Relaxed structures from a DFT study of the etch step Br2(g) → Br (on 1 Hf and 1 O) + Br (on 2 Hf) (Br2 breaking its Br-Br bond) on bare monoclinic HfO2(001)

They can include metastable forms and reference structures, such as a clean host or a free molecule. Learned potentials proposed many of the starting structures, and made any amorphous part.

A slab (Br2Hf32O64), relaxed in r2SCAN+rVV10 with the first 24 atoms held:
98
Lattice="10.179 0 0 0 10.3684 0 0 0 25" pbc="T T F"
O 4.043 3.686 6
O 9.132 3.686 6
O 4.043 8.87 6
O 9.132 8.87 6
O 1.29 1.035 6.263
O 6.38 1.035 6.263
O 1.29 6.219 6.263
O 6.38 6.219 6.263
Hf 2.806 4.949 6.895
Hf 7.896 4.949 6.895
Hf 2.806 10.133 6.895
Hf 7.896 10.133 6.895
Hf 0.106 2.399 7.099
Hf 5.196 2.399 7.099
Hf 0.106 7.583 7.099
Hf 5.196 7.583 7.099
O 1.55 3.67 7.667
O 6.64 3.67 7.667
O 1.55 8.854 7.667
O 6.64 8.854 7.667
O 3.633 1.3 7.998
O 8.723 1.3 7.998
O 3.633 6.484 7.998
O 8.723 6.484 7.998
O 3.924 3.966 8.595
O 9.014 3.967 8.594
O 3.924 9.151 8.597
O 9.015 9.15 8.592
O 0.875 1.6 8.985
O 5.962 1.602 8.988
O 0.874 6.784 8.983
O 5.964 6.785 8.986
Hf 2.461 2.817 9.474
Hf 7.55 2.819 9.472
Hf 2.46 8 9.472
Hf 7.552 8.001 9.472
Hf 4.743 0.24 9.819
Hf 9.834 0.239 9.816
Hf 4.744 5.423 9.816
Hf 9.832 5.425 9.816
O 1.227 4.178 10.292
O 6.316 4.178 10.295
O 1.228 9.362 10.292
O 6.322 9.368 10.287
O 3.196 1.323 10.729
O 8.288 1.326 10.724
O 3.197 6.506 10.722
O 8.286 6.508 10.726
O 3.584 3.859 11.211
O 8.669 3.867 11.207
O 3.587 9.049 11.217
O 8.682 9.053 11.206
O 0.465 1.012 11.647
O 0.468 6.203 11.638
O 5.549 6.19 11.648
O 5.551 1.007 11.654
Hf 7.125 4.948 12.121
Hf 2.045 4.96 12.114
Hf 2.04 10.133 12.12
Hf 7.133 10.135 12.116
Hf 4.316 2.369 12.474
Hf 9.404 2.374 12.46
Hf 4.327 7.562 12.47
Hf 9.423 7.566 12.464
O 0.794 3.62 12.947
O 5.934 8.756 12.935
O 5.904 3.584 12.951
O 0.841 8.764 12.952
O 7.935 1.229 13.345
O 2.856 6.421 13.338
O 7.931 6.43 13.344
O 2.848 1.216 13.352
O 3.139 3.897 13.916
O 8.233 3.898 13.925
O 8.273 9.074 13.919
O 3.165 9.078 13.964
O 0.128 1.54 14.268
O 5.21 1.525 14.302
O 0.14 6.714 14.271
O 5.23 6.708 14.278
Hf 1.547 2.841 14.831
Hf 6.68 2.778 14.837
Hf 6.737 7.927 14.795
Hf 1.608 7.964 14.85
Hf 9.073 0.241 15.044
Hf 3.986 5.404 15.034
Hf 9.07 5.422 15.038
Hf 3.902 0.288 15.076
O 5.591 9.342 15.634
O 5.503 4.149 15.672
O 0.367 4.177 15.701
O 0.414 9.345 15.658
O 7.837 1.505 15.941
O 2.697 1.61 15.923
O 2.713 6.612 15.931
O 7.839 6.676 15.948
Br 4.065 9.285 17.463
Br 2.261 9.535 18.98

A slab (Br2Hf32O64), relaxed in r2SCAN+rVV10 with the first 24 atoms held:
98
Lattice="10.179 0 0 0 10.3684 0 0 0 25" pbc="T T F"
O 4.043 3.686 6
O 9.132 3.686 6
O 4.043 8.87 6
O 9.132 8.87 6
O 1.29 1.035 6.263
O 6.38 1.035 6.263
O 1.29 6.219 6.263
O 6.38 6.219 6.263
Hf 2.806 4.949 6.895
Hf 7.896 4.949 6.895
Hf 2.806 10.133 6.895
Hf 7.896 10.133 6.895
Hf 0.106 2.399 7.099
Hf 5.196 2.399 7.099
Hf 0.106 7.583 7.099
Hf 5.196 7.583 7.099
O 1.55 3.67 7.667
O 6.64 3.67 7.667
O 1.55 8.854 7.667
O 6.64 8.854 7.667
O 3.633 1.3 7.998
O 8.723 1.3 7.998
O 3.633 6.484 7.998
O 8.723 6.484 7.998
O 3.926 3.964 8.591
O 9.014 3.968 8.594
O 3.924 9.151 8.594
O 9.015 9.151 8.596
O 0.874 1.6 8.989
O 5.965 1.599 8.983
O 0.874 6.783 8.983
O 5.964 6.784 8.986
Hf 2.462 2.818 9.475
Hf 7.552 2.814 9.469
Hf 2.461 7.999 9.469
Hf 7.552 7.999 9.473
Hf 4.742 0.242 9.816
Hf 9.837 0.236 9.821
Hf 4.749 5.416 9.814
Hf 9.827 5.428 9.817
O 1.225 4.182 10.291
O 6.318 4.17 10.296
O 1.225 9.354 10.297
O 6.322 9.367 10.289
O 3.197 1.322 10.727
O 8.291 1.324 10.726
O 3.199 6.5 10.719
O 8.28 6.506 10.723
O 3.583 3.857 11.203
O 8.673 3.866 11.206
O 3.587 9.047 11.206
O 8.682 9.05 11.217
O 5.559 1.015 11.646
O 0.464 6.207 11.643
O 5.548 6.183 11.648
O 0.465 1.006 11.657
Hf 7.128 4.943 12.124
Hf 2.05 4.969 12.102
Hf 2.037 10.118 12.129
Hf 7.132 10.138 12.11
Hf 4.308 2.359 12.474
Hf 9.418 2.386 12.46
Hf 4.328 7.565 12.457
Hf 9.424 7.567 12.483
O 0.806 3.628 12.943
O 5.927 8.764 12.929
O 5.887 3.595 12.964
O 0.838 8.761 12.977
O 7.944 1.235 13.346
O 7.954 6.404 13.339
O 2.818 6.464 13.33
O 2.853 1.195 13.352
O 3.152 3.903 13.888
O 8.231 3.887 13.923
O 3.181 9.059 13.938
O 8.246 9.083 13.939
O 5.206 1.512 14.29
O 0.137 1.562 14.279
O 0.133 6.722 14.308
O 5.232 6.712 14.262
Hf 6.7 2.739 14.82
Hf 1.538 2.882 14.842
Hf 1.711 7.855 14.829
Hf 6.651 8.016 14.836
Hf 9.072 0.252 15.021
Hf 4.077 5.33 15.019
Hf 9.012 5.456 15.043
Hf 3.903 0.268 15.09
O 0.436 9.346 15.641
O 5.481 9.386 15.641
O 5.569 4.114 15.7
O 0.323 4.191 15.695
O 7.845 1.471 15.945
O 2.744 1.687 15.915
O 2.76 6.465 15.91
O 7.791 6.731 15.942
Br 2.136 9.285 17.269
Br 3.972 8.852 18.734

A slab (Br2Hf32O64), relaxed in r2SCAN+rVV10 with the first 24 atoms held:
98
Lattice="10.179 0 0 0 10.3684 0 0 0 25" pbc="T T F"
O 4.043 3.686 6
O 9.132 3.686 6
O 4.043 8.87 6
O 9.132 8.87 6
O 1.29 1.035 6.263
O 6.38 1.035 6.263
O 1.29 6.219 6.263
O 6.38 6.219 6.263
Hf 2.806 4.949 6.895
Hf 7.896 4.949 6.895
Hf 2.806 10.133 6.895
Hf 7.896 10.133 6.895
Hf 0.106 2.399 7.099
Hf 5.196 2.399 7.099
Hf 0.106 7.583 7.099
Hf 5.196 7.583 7.099
O 1.55 3.67 7.667
O 6.64 3.67 7.667
O 1.55 8.854 7.667
O 6.64 8.854 7.667
O 3.633 1.3 7.998
O 8.723 1.3 7.998
O 3.633 6.484 7.998
O 8.723 6.484 7.998
O 3.923 3.968 8.596
O 9.012 3.965 8.595
O 3.927 9.151 8.592
O 9.012 9.15 8.599
O 0.872 1.603 8.987
O 5.964 1.601 8.985
O 0.875 6.784 8.984
O 5.963 6.786 8.984
Hf 2.46 2.819 9.472
Hf 7.548 2.819 9.475
Hf 2.463 8.001 9.47
Hf 7.547 8.005 9.476
Hf 4.746 0.238 9.817
Hf 9.833 0.241 9.818
Hf 4.742 5.427 9.817
Hf 9.833 5.424 9.814
O 1.223 4.175 10.295
O 6.314 4.18 10.293
O 1.234 9.371 10.281
O 6.321 9.369 10.295
O 3.198 1.327 10.726
O 8.284 1.323 10.73
O 3.199 6.512 10.724
O 8.287 6.508 10.724
O 3.577 3.867 11.213
O 8.669 3.86 11.214
O 3.595 9.055 11.204
O 8.676 9.053 11.222
O 5.554 1.017 11.648
O 0.46 6.188 11.641
O 5.56 6.205 11.639
O 0.458 1.004 11.653
Hf 2.03 4.945 12.123
Hf 7.133 4.96 12.117
Hf 2.042 10.131 12.112
Hf 7.139 10.152 12.128
Hf 4.307 2.37 12.461
Hf 9.401 2.365 12.474
Hf 4.334 7.569 12.462
Hf 9.414 7.556 12.465
O 5.884 3.613 12.946
O 0.851 8.738 12.916
O 0.81 3.585 12.959
O 5.934 8.776 12.95
O 2.846 1.219 13.344
O 2.861 6.413 13.337
O 7.94 6.422 13.344
O 7.936 1.234 13.363
O 3.138 3.89 13.941
O 8.225 3.908 13.928
O 3.182 9.068 13.921
O 8.271 9.082 13.973
O 0.135 1.512 14.283
O 5.209 1.539 14.271
O 0.148 6.688 14.26
O 5.234 6.72 14.27
Hf 6.644 2.828 14.812
Hf 1.633 7.932 14.798
Hf 6.684 7.989 14.841
Hf 1.575 2.795 14.85
Hf 3.964 0.247 15.045
Hf 3.984 5.424 15.03
Hf 9.059 5.432 15.045
Hf 9.119 0.213 15.1
O 0.484 9.312 15.607
O 0.378 4.15 15.683
O 5.492 4.175 15.684
O 5.497 9.358 15.67
O 2.734 1.516 15.941
O 7.777 1.557 15.931
O 2.755 6.66 15.943
O 7.828 6.697 15.942
Br 9.177 0.91 17.758
Br 0.666 10.326 19.129
